Relaxed crystal structures

KBaNb2O6 (Fm-3m), relaxed in r2SCAN:
{"group": "Fm-3m", "cell": {"a": 8.098}, "sites": [["K", "4a", 0, 0, 0], ["Ba", "4b", 0.5, 0.5, 0.5], ["Nb", "8c", 0.25, 0.25, 0.25], ["O", "24d", 0, 0.25, 0.25]]}

KBaNb2O5F (P4/mmm), relaxed in r2SCAN:
{"group": "P4/mmm", "cell": {"a": 4.05, "c": 8.352}, "sites": [["Ba", "1a", 0, 0, 0], ["K", "1b", 0, 0, 0.5], ["Nb", "2h", 0.5, 0.5, 0.2387], ["O", "1c", 0.5, 0.5, 0], ["F", "1d", 0.5, 0.5, 0.5], ["O", "4i", 0, 0.5, 0.245]]}

KBa2Nb4O12 (I4/mmm), relaxed in r2SCAN:
{"group": "I4/mmm", "cell": {"a": 8.042, "c": 8.07}, "sites": [["K", "2b", 0, 0, 0.5], ["Ba", "4c", 0, 0.5, 0], ["Nb", "8f", 0.25, 0.25, 0.25], ["O", "8h", 0.2528, 0.2528, 0], ["O", "16n", 0, 0.2559, 0.2521]]}

BaNb3VO6 (Pmmm), relaxed in r2SCAN:
{"group": "Pmmm", "cell": {"a": 4.135, "b": 4.129, "c": 8.115}, "sites": [["Ba", "1a", 0, 0, 0], ["O", "1f", 0.5, 0.5, 0], ["Nb", "2t", 0.5, 0.5, 0.2593], ["O", "2s", 0.5, 0, 0.2535], ["O", "2r", 0, 0.5, 0.2422], ["V", "1d", 0.5, 0, 0.5], ["Nb", "1g", 0, 0.5, 0.5], ["O", "1c", 0, 0, 0.5]]}

Ba2Nb5V3O12 (Cmmm), relaxed in r2SCAN:
{"group": "Cmmm", "cell": {"a": 8.213, "b": 8.194, "c": 8.057}, "sites": [["Ba", "4i", 0, 0.2489, 0], ["Nb", "2d", 0, 0, 0.5], ["V", "2c", 0.5, 0, 0.5], ["V", "4f", 0.25, 0.25, 0.5], ["Nb", "8o", 0.2526, 0, 0.2625], ["O", "4j", 0, 0.2564, 0.5], ["O", "4g", 0.2557, 0, 0], ["O", "4k", 0, 0, 0.241], ["O", "4l", 0, 0.5, 0.2544], ["O", "8m", 0.25, 0.25, 0.2534]]}

BaNb3VO6 (P4mm), relaxed in r2SCAN:
{"group": "P4mm", "cell": {"a": 4.15, "c": 8.16}, "sites": [["Ba", "1a", 0, 0, 0], ["O", "1b", 0.5, 0.5, -0.0139], ["V", "1b", 0.5, 0.5, 0.223], ["Nb", "1b", 0.5, 0.5, 0.732], ["O", "2c", 0.5, 0, 0.2311], ["O", "2c", 0.5, 0, 0.7416], ["Nb", "2c", 0.5, 0, 0.4789], ["O", "1a", 0, 0, 0.4786]]}

Ba2Nb5V3O11N (Amm2), relaxed in r2SCAN:
{"group": "Amm2", "cell": {"a": 8.041, "b": 8.234, "c": 8.195}, "sites": [["Ba", "2a", 0, 0, 0.249], ["Ba", "2a", 0, 0, 0.7513], ["Nb", "2b", 0.5, 0, 1.009], ["V", "2b", 0.5, 0, 0.4944], ["V", "4e", 0.5, 0.269, 0.2494], ["Nb", "8f", 0.2621, 0.2527, -0.0002], ["O", "2b", 0.5, 0, 0.2579], ["N", "2b", 0.5, 0, 0.7438], ["O", "4d", 0, 0.2558, 0.0002], ["O", "4c", 0.2394, 0, 0.0028], ["O", "4c", 0.2525, 0, 0.4963], ["O", "8f", 0.2524, 0.2495, 0.2499]]}

BaNb3S6 (P-62m), relaxed in r2SCAN:
{"group": "P-62m", "cell": {"a": 5.863, "c": 7.805}, "sites": [["Ba", "1b", 0, 0, 0.5], ["Nb", "3f", 0.3275, 0, 0], ["S", "6i", 0.66, 0, 0.1975]]}

Ba2Ti3Nb5O12 (P4mm), relaxed in r2SCAN:
{"group": "P4mm", "cell": {"a": 5.841, "c": 8.204}, "sites": [["Ba", "2c", 0.5, 0, 0], ["O", "1a", 0, 0, -0.0018], ["O", "1b", 0.5, 0.5, 0.0017], ["Ti", "1a", 0, 0, 0.2283], ["Ti", "1b", 0.5, 0.5, 0.2394], ["Ti", "1a", 0, 0, 0.7516], ["Nb", "1b", 0.5, 0.5, 0.7448], ["O", "4d", 0.2475, 0.2475, 0.2431], ["O", "4d", 0.2473, 0.2473, 0.7549], ["Nb", "4d", 0.2531, 0.2531, 0.4977], ["O", "2c", 0.5, 0, 0.4942]]}
